Relaxed structures from a DFT study of a Ga dangling bond (backed by three N) near the interface of SiO2 on the polar faces of Al0.25Ga0.75N

They can include metastable forms and reference structures, such as a clean host or a free molecule. Learned potentials proposed many of the starting structures, and made any amorphous part.

A periodic cell (Al20Ga59H5N75O73Si33, charge -1), relaxed in r2SCAN:
265
Lattice="11.4786 0 0 -0.4415 11.4701 0 0.8757 -0.6175 24.9292" pbc="T T T"
N 2.293 8.833 0.437
N 8.491 7.17 0.479
N 4.62 11.055 0.577
N 9.398 4.149 0.672
N 6.237 4.886 0.736
N 3.291 5.709 0.712
N 0.155 6.438 0.696
N 5.418 7.924 0.676
N 1.03 3.386 0.838
N 10.75 9.559 0.833
N 7.781 10.318 0.829
N 1.874 0.408 0.855
N 10.37 1.125 0.918
N 7.22 1.896 0.858
N 4.13 2.688 0.944
Ga 10.289 7.707 1.229
Ga 4.091 9.292 1.215
Ga 6.789 0.077 1.349
Ga 3.74 0.841 1.309
Ga 11.15 4.691 1.336
Ga 8.027 5.4 1.251
Ga 1.916 7.024 1.265
Ga 7.216 8.508 1.304
Al 1.047 10.059 1.28
Ga 9.009 2.385 1.402
Ga 2.782 3.966 1.423
Al 5.016 6.166 1.373
Al 9.481 10.848 1.433
Al 0.589 1.649 1.453
Ga 5.906 3.163 1.498
N 8.031 5.445 3.233
N 1.971 7.009 3.244
N 10.271 7.717 3.201
N 7.157 8.48 3.247
N 4.106 9.222 3.21
N 1.099 9.979 3.19
N 6.771 0.084 3.293
N 3.724 0.85 3.276
N 0.624 1.64 3.311
N 8.971 2.4 3.339
N 11.167 4.684 3.275
N 5.006 6.214 3.269
N 9.441 10.791 3.301
N 5.907 3.203 3.406
N 2.806 3.993 3.351
Ga 1.947 0.324 3.878
Ga 10.322 1.12 3.93
Ga 4.119 2.65 3.949
Ga 1.03 3.43 3.946
Ga 9.388 4.206 3.924
Al 6.317 4.973 3.925
Al 3.261 5.743 3.905
Ga 0.16 6.477 3.873
Ga 8.513 7.219 3.894
Al 5.423 7.984 3.868
Al 2.381 8.757 3.877
Ga 10.779 9.497 3.864
Ga 7.658 10.269 3.918
Ga 4.57 11.017 3.92
Ga 7.207 1.869 3.968
N 1.937 0.337 5.815
N 6.323 4.973 5.815
N 3.234 5.752 5.799
N 0.185 6.447 5.835
N 8.523 7.244 5.838
N 5.414 8.023 5.775
N 2.407 8.737 5.792
N 10.773 9.509 5.803
N 10.317 1.111 5.856
N 7.188 1.835 5.897
N 4.112 2.647 5.883
N 0.996 3.44 5.87
N 9.437 4.212 5.861
N 7.618 10.306 5.865
N 4.596 11.005 5.88
Al 11.181 4.692 6.449
Al 1.929 6.982 6.413
Al 6.764 0.084 6.487
Ga 3.695 0.838 6.486
Ga 0.615 1.618 6.478
Ga 8.979 2.396 6.46
Ga 5.896 3.186 6.496
Ga 2.779 3.961 6.465
Ga 8.08 5.465 6.528
Ga 5.007 6.245 6.516
Ga 10.303 7.738 6.468
Ga 7.178 8.501 6.509
Al 4.14 9.25 6.457
Ga 1.058 10.025 6.458
Ga 9.428 10.778 6.45
N 11.179 4.652 8.319
N 1.938 6.962 8.295
N 6.758 0.106 8.377
N 3.667 0.884 8.436
N 0.65 1.568 8.414
N 8.973 2.381 8.373
N 5.863 3.226 8.445
N 2.81 3.924 8.395
N 10.283 7.761 8.401
N 4.181 9.227 8.366
N 1.073 10.084 8.408
N 9.43 10.768 8.374
N 8.037 5.445 8.47
N 5.056 6.244 8.505
N 7.141 8.476 8.465
Al 4.113 2.678 8.949
Ga 2.377 8.745 8.932
Ga 10.306 1.098 8.979
Ga 7.207 1.906 9.032
Ga 1.028 3.388 9.041
Ga 9.417 4.166 9.021
Ga 0.133 6.452 8.95
Ga 7.657 10.277 9.008
Ga 4.56 11.038 9.03
Al 1.95 0.352 9.058
Al 6.323 4.953 9.146
Ga 3.257 5.699 9.059
Ga 10.776 9.528 9.083
Ga 8.536 7.24 9.157
Al 5.429 8.006 9.164
N 4.083 2.723 10.784
N 0.191 6.419 10.832
N 10.291 1.133 10.882
N 9.427 4.101 10.927
N 2.361 8.678 10.86
N 7.684 10.292 10.927
N 1.989 0.368 11.006
N 7.252 1.913 10.979
N 0.998 3.285 10.979
N 3.202 5.732 11.046
N 10.823 9.616 11.04
N 4.534 11.024 11.015
N 6.313 4.924 11.102
N 8.531 7.238 11.083
N 5.344 8.082 11.15
Al 1.847 6.956 11.277
Ga 6.791 0.111 11.531
Ga 3.788 0.99 11.49
Ga 11.202 4.668 11.497
Ga 9.436 10.827 11.506
Al 0.551 1.526 11.562
Al 9.017 2.378 11.566
Ga 5.818 3.082 11.582
Ga 1.151 10.015 11.603
Ga 2.741 3.893 11.656
Ga 8.172 5.425 11.669
Ga 7.239 8.526 11.7
Al 3.942 9.333 11.655
Ga 4.98 6.217 11.799
Ga 10.467 7.776 12.056
O 5.082 1.986 13.042
O 2.731 9.753 13.117
O 11.712 0.965 13.189
H 2.791 3.769 13.176
O 6.943 -0.048 13.307
O 9.303 2.139 13.262
O 11.379 5.061 13.261
O 8.666 5.178 13.395
O 7.501 8.925 13.477
O 4.997 6.04 13.636
O 9.085 11.046 13.769
Si 10.293 1.085 13.963
Si 7.507 10.423 14.049
Si 10.072 5.218 14.173
Si 5.213 2.274 14.646
O 3.278 7.695 14.647
Si 3.028 9.28 14.683
O 6.386 3.418 14.783
O 4.419 10.032 14.946
Si 4.152 6.36 14.966
O 10.076 6.568 15.123
O 3.739 2.713 15.157
O 10.158 4.035 15.276
O 3.01 5.232 15.26
O 10.627 1.472 15.5
O 5.614 1.024 15.581
O 6.942 10.497 15.581
O 1.162 3.239 15.697
Si 2.698 3.748 15.825
O 1.905 9.563 15.821
O 7.75 5.598 15.904
Si 5.394 10.925 15.868
Si 11.074 2.961 16.019
Si 7.131 4.078 16.069
O 5.056 6.59 16.338
Si 8.956 6.678 16.263
O 8.649 8.277 16.518
O 8.142 3.01 16.748
O 10.933 9.676 16.658
O 5.938 4.274 17.159
Si 0.984 9.404 17.157
O 2.987 3.778 17.398
Si 9.482 9.402 17.35
O 4.915 10.576 17.367
O 10.639 3.051 17.594
O 8.623 10.754 17.645
Si 5.601 5.775 17.663
O 9.482 6.191 17.724
O 1.082 7.943 17.907
Si 9.08 2.971 18.081
O 1.459 10.539 18.241
O 6.929 6.296 18.491
Si 3.143 4.617 18.745
O 4.397 5.648 18.729
Si 5.388 -0.448 18.915
O 8.884 1.6 18.895
Si 8.444 5.795 18.906
O 9.883 8.913 18.851
Si 8.484 0.048 18.975
O 1.837 5.548 18.967
O 4.497 0.901 19.115
O 8.594 4.182 19.062
O 6.912 -0.058 19.199
Si 1.39 7.073 19.267
Si 1.701 -0.364 19.76
O 3.404 3.447 19.82
O 4.461 9.735 19.797
O 2.108 1.189 19.961
O 2.609 7.825 20.014
Si 3.593 1.865 20.075
Si 9.969 9.844 20.186
O 11.204 10.875 20.177
O 8.915 6.513 20.273
O 11.586 6.887 20.264
O 8.674 10.788 20.282
Si 3.278 9.116 20.721
O 2.16 10.282 20.819
Si 10.197 7.128 21.05
O 10.07 8.721 21.325
O 4.347 1.894 21.5
O 5.788 -0.266 22.078
O 3.649 8.66 22.242
Si 5.252 1.151 22.588
O 10.106 6.454 22.554
O 6.155 8.629 23.147
O 5.348 4.169 23.227
O 1.556 7.308 23.228
O 11.48 4.273 23.27
O 2.754 4.698 23.331
O 6.454 1.925 23.361
O 10.206 1.91 23.363
O 8.78 4.092 23.365
O 7.403 6.248 23.386
O 1.551 0.874 23.481
O 4.686 6.596 23.526
Si 2.697 8.377 23.547
Ga 6.018 10.366 23.523
O 8.205 -0.569 23.551
O 8.74 8.325 23.553
O 10.339 10.347 23.599
O 4.131 0.647 23.726
Ga 7.02 3.708 23.724
Ga 1.19 5.568 23.675
Si 8.96 6.74 23.669
O 2 9.859 23.658
Si 10.21 3.454 23.786
Si 4.205 5.066 23.841
Si 6.152 7.229 23.831
Ga 11.285 0.587 23.872
Si 2.717 -0.06 24.026
Si 8.868 9.853 23.988
H 1.935 2.758 24.742
H 11.571 9.034 24.741
H 8.057 1.25 24.762
H 5.098 2.114 24.86

A periodic cell (Al20Ga59H5N75O73Si33, charge +1), relaxed in r2SCAN:
265
Lattice="11.4786 0 0 -0.4415 11.4701 0 0.8757 -0.6175 24.9292" pbc="T T T"
N 2.308 8.812 0.448
N 8.502 7.143 0.491
N 4.631 11.037 0.591
N 9.414 4.125 0.692
N 3.303 5.689 0.726
N 0.17 6.418 0.712
N 5.428 7.905 0.689
N 6.249 4.863 0.753
N 1.888 0.385 0.867
N 10.382 1.103 0.936
N 7.235 1.874 0.876
N 1.041 3.363 0.856
N 10.762 9.533 0.852
N 7.792 10.301 0.856
N 4.142 2.664 0.958
Ga 10.299 7.681 1.233
Ga 4.102 9.273 1.214
Ga 3.75 0.817 1.312
Ga 11.164 4.67 1.342
Ga 8.04 5.375 1.253
Ga 1.93 7.006 1.268
Ga 7.228 8.487 1.303
Al 1.061 10.036 1.28
Ga 6.799 0.056 1.357
Ga 9.024 2.361 1.412
Ga 2.795 3.944 1.425
Al 5.029 6.145 1.377
Al 9.494 10.826 1.442
Al 0.602 1.623 1.462
Ga 5.919 3.138 1.502
N 8.047 5.415 3.248
N 10.286 7.689 3.221
N 4.119 9.196 3.225
N 1.112 9.953 3.205
N 6.787 0.055 3.313
N 3.734 0.82 3.293
N 0.636 1.608 3.33
N 11.182 4.656 3.295
N 5.02 6.187 3.281
N 1.985 6.983 3.265
N 7.173 8.453 3.26
N 9.458 10.763 3.321
N 8.987 2.368 3.361
N 5.92 3.17 3.419
N 2.819 3.962 3.363
Ga 1.959 0.294 3.883
Ga 10.337 1.088 3.941
Ga 4.131 2.618 3.944
Ga 1.044 3.398 3.944
Ga 9.401 4.174 3.923
Al 6.331 4.941 3.917
Al 3.276 5.713 3.901
Ga 0.177 6.449 3.872
Ga 8.525 7.188 3.889
Al 5.437 7.958 3.86
Al 2.395 8.733 3.879
Ga 10.795 9.469 3.862
Ga 7.676 10.24 3.919
Ga 4.585 10.989 3.918
Ga 7.222 1.839 3.972
N 1.946 0.301 5.841
N 6.338 4.932 5.819
N 3.251 5.714 5.809
N 5.432 7.994 5.78
N 2.419 8.713 5.815
N 10.789 9.474 5.821
N 10.335 1.069 5.887
N 7.206 1.8 5.916
N 4.123 2.608 5.892
N 1.009 3.399 5.881
N 9.451 4.17 5.878
N 0.202 6.413 5.865
N 8.535 7.205 5.853
N 7.644 10.271 5.889
N 4.614 10.975 5.893
Al 11.194 4.645 6.437
Al 1.958 6.952 6.399
Ga 10.311 7.708 6.446
Al 4.161 9.223 6.446
Al 6.782 0.047 6.487
Ga 3.71 0.8 6.483
Ga 0.631 1.585 6.489
Ga 8.995 2.354 6.465
Ga 5.906 3.145 6.483
Ga 2.791 3.918 6.451
Ga 8.091 5.42 6.508
Ga 5.029 6.212 6.487
Ga 7.191 8.469 6.495
Ga 1.065 9.994 6.463
Ga 9.451 10.737 6.464
N 11.192 4.608 8.328
N 1.982 6.934 8.303
N 6.784 0.058 8.391
N 3.676 0.835 8.448
N 8.995 2.332 8.396
N 5.867 3.177 8.445
N 2.814 3.873 8.399
N 10.289 7.72 8.416
N 4.206 9.197 8.367
N 9.472 10.707 8.423
N 0.663 1.541 8.45
N 8.043 5.393 8.475
N 5.086 6.21 8.487
N 7.159 8.436 8.475
N 1.066 10.049 8.455
Ga 0.172 6.412 8.821
Al 4.119 2.624 8.945
Ga 2.413 8.738 8.907
Ga 10.326 1.047 8.999
Ga 7.213 1.864 9.02
Ga 9.423 4.119 9.011
Ga 3.313 5.633 9.002
Ga 7.681 10.236 9.018
Ga 4.579 11.006 9.029
Al 1.964 0.324 9.077
Ga 1.039 3.354 9.054
Al 6.319 4.899 9.119
Ga 8.52 7.182 9.092
Al 5.445 7.968 9.147
Ga 10.796 9.466 9.105
N 0.266 6.428 10.722
N 4.07 2.674 10.788
N 10.316 1.037 10.912
N 9.433 4.067 10.942
N 2.406 8.666 10.851
N 7.725 10.235 10.94
N 1.978 0.339 11.036
N 7.255 1.871 10.973
N 0.972 3.304 11.047
N 3.25 5.673 10.996
N 4.548 10.989 11.023
N 6.288 4.874 11.077
Al 1.959 6.926 11.083
N 8.552 7.158 11.073
N 5.381 8.042 11.151
N 10.846 9.409 11.27
Ga 6.813 0.066 11.52
Ga 3.804 0.949 11.528
Al 9.02 2.312 11.545
Ga 11.18 4.699 11.46
Al 0.549 1.503 11.604
Ga 5.811 3.026 11.582
Ga 10.384 7.492 11.583
Ga 9.452 10.751 11.614
Ga 2.771 3.865 11.66
Ga 8.095 5.317 11.655
Ga 7.245 8.5 11.714
Al 3.983 9.303 11.658
Ga 1.221 9.992 11.656
Ga 4.991 6.184 11.805
O 10.834 5.933 12.923
O 5.063 1.95 13.047
O 2.651 9.752 13.112
O 11.696 0.978 13.234
O 9.259 2.122 13.242
H 2.799 3.813 13.185
O 6.936 -0.14 13.287
O 8.395 5.157 13.432
O 7.621 8.882 13.475
O 4.992 6.096 13.634
O 9.088 11.045 13.794
Si 10.263 1.114 13.983
Si 9.809 5.46 14.119
Si 7.511 10.378 14.068
O 3.243 7.725 14.628
Si 5.194 2.279 14.654
Si 2.976 9.307 14.703
O 6.303 3.483 14.755
O 10.409 4.197 14.901
O 4.356 10.093 14.92
Si 4.127 6.395 14.964
O 9.827 6.754 15.095
O 3.726 2.701 15.18
O 3.007 5.237 15.21
O 10.557 1.614 15.488
O 5.664 1.042 15.568
O 1.187 3.258 15.634
O 6.9 10.448 15.571
Si 2.707 3.77 15.832
O 1.85 9.581 15.826
Si 11.079 3.113 15.897
O 7.619 5.713 15.889
Si 5.368 10.934 15.868
Si 7.037 4.172 16.033
Si 8.771 6.821 16.306
O 4.992 6.632 16.35
O 8.159 3.167 16.614
O 8.508 8.407 16.574
O 10.884 9.676 16.632
O 5.88 4.32 17.16
Si 0.929 9.423 17.176
O 10.593 3.337 17.433
O 2.938 3.85 17.404
Si 9.436 9.493 17.365
O 4.889 10.594 17.361
O 8.622 10.873 17.598
Si 5.534 5.819 17.686
O 9.387 6.289 17.702
O 1.042 7.954 17.897
Si 9.063 3.113 17.975
O 1.385 10.558 18.259
O 6.863 6.361 18.492
O 8.921 1.719 18.754
Si 3.09 4.651 18.781
O 4.342 5.687 18.753
Si 5.389 -0.401 18.91
Si 8.486 0.179 18.921
Si 8.38 5.868 18.91
O 9.84 9.015 18.86
O 8.532 4.256 19.004
O 1.786 5.581 19.021
O 6.909 0.066 19.131
O 4.466 0.925 19.104
Si 1.361 7.123 19.284
Si 1.687 -0.343 19.792
O 3.378 3.464 19.825
O 4.498 9.772 19.799
O 2.085 1.215 19.97
O 2.603 7.883 19.98
Si 3.574 1.882 20.086
Si 9.92 9.927 20.21
O 8.675 10.944 20.24
O 8.877 6.559 20.27
O 11.547 7.003 20.275
O 11.211 10.883 20.266
Si 3.301 9.147 20.712
O 2.198 10.326 20.82
Si 10.148 7.194 21.058
O 9.935 8.78 21.332
O 4.348 1.896 21.502
O 5.803 -0.264 22.078
O 3.658 8.656 22.227
O 10.093 6.477 22.541
Si 5.255 1.149 22.59
O 5.362 4.168 23.234
O 1.577 7.287 23.233
O 6.148 8.619 23.163
O 11.479 4.275 23.285
O 6.455 1.918 23.375
O 10.213 1.895 23.384
O 8.793 4.093 23.392
O 2.762 4.669 23.35
O 7.398 6.228 23.395
O 1.557 0.855 23.501
O 4.678 6.59 23.543
Si 2.72 8.358 23.539
Ga 6.029 10.36 23.52
O 8.217 -0.585 23.571
O 8.723 8.302 23.602
O 10.35 10.319 23.633
O 4.139 0.632 23.731
Ga 7.03 3.696 23.729
Ga 1.205 5.552 23.681
Si 8.957 6.714 23.678
O 2.016 9.837 23.673
Si 10.221 3.44 23.8
Si 4.212 5.051 23.85
Si 6.153 7.215 23.838
Ga 11.291 0.566 23.881
Si 2.728 -0.08 24.033
Si 8.874 9.833 24.011
H 8.076 1.228 24.779
H 1.945 2.731 24.759
H 11.581 9.011 24.76
H 5.113 2.088 24.874

A periodic cell (Al20Ga59H5N75O73Si33, charge +1), relaxed in r2SCAN:
265
Lattice="11.4786 0 0 -0.4415 11.4701 0 0.8757 -0.6175 24.9292" pbc="T T T"
N 8.494 7.157 0.487
N 2.298 8.823 0.45
N 4.623 11.047 0.587
N 9.404 4.139 0.692
N 3.293 5.702 0.727
N 0.16 6.431 0.712
N 5.42 7.916 0.689
N 6.24 4.877 0.753
N 7.784 10.307 0.849
N 1.88 0.399 0.868
N 10.373 1.115 0.935
N 7.225 1.887 0.871
N 1.032 3.378 0.854
N 10.754 9.546 0.851
N 4.132 2.679 0.956
Ga 10.29 7.695 1.23
Ga 4.093 9.284 1.212
Ga 6.791 0.067 1.347
Ga 3.744 0.831 1.306
Ga 11.154 4.684 1.341
Ga 8.03 5.389 1.251
Ga 1.92 7.018 1.268
Ga 7.219 8.497 1.301
Al 1.052 10.05 1.279
Ga 9.014 2.374 1.406
Ga 2.786 3.958 1.426
Al 5.019 6.158 1.376
Al 9.485 10.838 1.438
Al 0.593 1.638 1.458
Ga 5.91 3.152 1.499
N 8.037 5.434 3.249
N 10.276 7.706 3.221
N 4.108 9.212 3.224
N 1.102 9.969 3.205
N 6.777 0.072 3.305
N 3.727 0.838 3.288
N 0.628 1.628 3.326
N 11.173 4.675 3.294
N 5.008 6.204 3.281
N 1.973 6.999 3.265
N 7.162 8.468 3.26
N 9.448 10.779 3.317
N 8.976 2.388 3.356
N 5.911 3.188 3.416
N 2.809 3.981 3.365
Ga 1.952 0.313 3.875
Ga 10.328 1.108 3.929
Ga 4.123 2.636 3.941
Ga 1.034 3.418 3.944
Ga 9.393 4.193 3.919
Al 6.319 4.959 3.915
Al 3.265 5.732 3.904
Ga 0.166 6.467 3.871
Ga 8.516 7.207 3.89
Al 5.425 7.974 3.86
Al 2.385 8.748 3.878
Ga 10.785 9.486 3.861
Ga 7.663 10.258 3.91
Ga 4.575 11.005 3.913
Ga 7.211 1.856 3.965
N 1.94 0.323 5.831
N 6.325 4.956 5.817
N 3.237 5.739 5.813
N 5.416 8.012 5.78
N 2.408 8.727 5.816
N 10.779 9.496 5.825
N 10.324 1.095 5.873
N 7.195 1.822 5.908
N 4.116 2.632 5.888
N 0.999 3.425 5.881
N 9.444 4.195 5.876
N 0.188 6.437 5.866
N 8.527 7.23 5.859
N 7.628 10.295 5.88
N 4.602 10.993 5.89
Al 11.186 4.673 6.441
Al 1.938 6.971 6.41
Al 4.145 9.242 6.448
Ga 9.434 10.767 6.444
Al 6.768 0.072 6.482
Ga 3.703 0.824 6.476
Ga 0.621 1.605 6.475
Ga 8.983 2.378 6.454
Ga 5.898 3.167 6.481
Ga 2.784 3.941 6.451
Ga 8.08 5.439 6.501
Ga 5.014 6.232 6.493
Ga 10.305 7.728 6.452
Ga 7.174 8.495 6.484
Ga 1.063 10.017 6.451
N 11.189 4.642 8.335
N 1.949 6.95 8.321
N 6.769 0.087 8.386
N 3.675 0.865 8.44
N 0.655 1.559 8.43
N 8.984 2.363 8.382
N 5.866 3.205 8.444
N 2.813 3.9 8.395
N 10.28 7.753 8.441
N 4.182 9.217 8.372
N 1.071 10.078 8.44
N 9.447 10.75 8.399
N 8.034 5.416 8.467
N 5.068 6.231 8.499
N 7.133 8.468 8.464
Al 4.119 2.654 8.942
Ga 0.154 6.43 8.876
Ga 2.392 8.748 8.925
Ga 10.316 1.087 8.983
Ga 7.21 1.891 9.021
Ga 1.039 3.37 9.04
Ga 9.421 4.143 9.009
Ga 3.288 5.661 9.025
Ga 10.79 9.54 9.048
Ga 7.664 10.267 9.007
Ga 4.566 11.029 9.027
Al 1.965 0.355 9.061
Al 6.314 4.925 9.125
Ga 8.482 7.209 9.054
Al 5.423 7.992 9.148
N 4.084 2.706 10.782
N 0.19 6.468 10.827
N 10.311 1.083 10.893
N 9.44 4.085 10.926
N 2.376 8.674 10.869
N 7.708 10.267 10.928
N 1.991 0.367 11.016
N 7.261 1.898 10.977
N 0.991 3.299 11.001
N 3.215 5.698 11.017
N 8.517 7.205 11.048
N 4.54 11.008 11.022
N 6.31 4.909 11.089
Al 1.912 6.941 11.184
N 5.357 8.063 11.153
N 10.837 9.526 11.197
Ga 10.317 7.69 11.347
Ga 6.799 0.097 11.521
Ga 3.812 0.985 11.527
Ga 11.194 4.648 11.524
Al 0.557 1.521 11.576
Al 9.026 2.346 11.555
Ga 5.819 3.057 11.584
Ga 1.224 10.041 11.642
Ga 9.422 10.82 11.601
Ga 2.76 3.872 11.662
Ga 8.137 5.347 11.661
Ga 7.21 8.539 11.707
Al 3.963 9.324 11.664
Ga 4.981 6.196 11.806
O 5.073 1.96 13.037
O 2.656 9.775 13.114
O 11.722 0.952 13.199
O 9.323 2.146 13.248
H 2.794 3.778 13.182
O 11.305 5.366 13.19
O 6.949 -0.107 13.288
O 8.632 5.209 13.38
O 7.603 8.899 13.462
O 5.002 6.045 13.628
O 9.097 11.049 13.75
Si 10.305 1.103 13.976
Si 7.515 10.394 14.059
Si 10.03 5.306 14.17
Si 5.214 2.278 14.648
O 3.27 7.711 14.572
O 6.38 3.432 14.746
Si 3.001 9.293 14.69
O 4.393 10.059 14.901
Si 4.137 6.376 14.952
O 10.002 6.672 15.074
O 3.744 2.724 15.153
O 10.223 4.085 15.192
O 3 5.242 15.222
O 10.619 1.513 15.501
O 5.639 1.024 15.561
O 6.919 10.461 15.569
O 1.173 3.251 15.667
Si 2.705 3.764 15.825
O 1.89 9.55 15.829
O 7.728 5.644 15.853
Si 5.375 10.921 15.863
Si 11.084 3.007 16.006
Si 7.113 4.12 16.035
O 5.024 6.627 16.322
Si 8.902 6.743 16.254
O 8.608 8.336 16.516
O 10.925 9.674 16.64
O 8.155 3.074 16.694
O 5.915 4.312 17.114
Si 0.966 9.405 17.179
O 4.878 10.573 17.348
O 2.977 3.816 17.392
Si 9.473 9.441 17.352
O 10.627 3.127 17.562
O 8.632 10.805 17.615
Si 5.577 5.806 17.65
O 9.456 6.226 17.687
O 1.069 7.94 17.907
Si 9.066 3.021 18.05
O 1.437 10.544 18.251
O 6.915 6.332 18.451
O 4.386 5.668 18.721
O 8.868 1.644 18.847
Si 3.134 4.633 18.758
O 9.872 8.953 18.848
Si 5.377 -0.442 18.904
Si 8.479 0.089 18.948
Si 8.427 5.833 18.886
O 8.569 4.221 19.032
O 1.825 5.557 18.989
O 6.906 -0.043 19.145
O 4.488 0.906 19.106
Si 1.379 7.084 19.281
Si 1.696 -0.353 19.777
O 3.412 3.452 19.811
O 4.465 9.742 19.791
O 2.104 1.2 19.963
O 2.603 7.842 20.011
Si 3.591 1.869 20.078
O 8.9 6.544 20.249
Si 9.951 9.875 20.193
O 11.204 10.883 20.205
O 11.569 6.922 20.268
O 8.669 10.841 20.259
Si 3.281 9.126 20.722
O 2.17 10.298 20.826
Si 10.175 7.152 21.047
O 10.02 8.743 21.325
O 4.347 1.893 21.502
O 5.797 -0.263 22.076
O 3.65 8.662 22.243
O 10.089 6.455 22.541
Si 5.253 1.15 22.591
O 5.351 4.168 23.24
O 1.561 7.298 23.24
O 6.15 8.624 23.16
O 11.478 4.272 23.289
O 6.452 1.921 23.376
O 10.2 1.902 23.388
O 8.784 4.098 23.391
O 2.753 4.682 23.35
O 7.395 6.237 23.395
O 1.552 0.868 23.502
O 4.676 6.595 23.542
Si 2.704 8.368 23.547
Ga 6.022 10.364 23.517
O 8.21 -0.577 23.572
O 8.733 8.312 23.579
O 10.345 10.331 23.627
O 4.136 0.636 23.733
Ga 7.022 3.702 23.727
Ga 1.195 5.561 23.68
Si 8.954 6.723 23.67
O 2.002 9.847 23.678
Si 10.212 3.448 23.8
Si 6.148 7.222 23.837
Ga 11.285 0.577 23.878
Si 4.204 5.059 23.851
Si 2.721 -0.069 24.033
Si 8.87 9.84 24.002
H 8.064 1.242 24.774
H 1.937 2.749 24.757
H 11.573 9.023 24.759
H 5.102 2.105 24.871
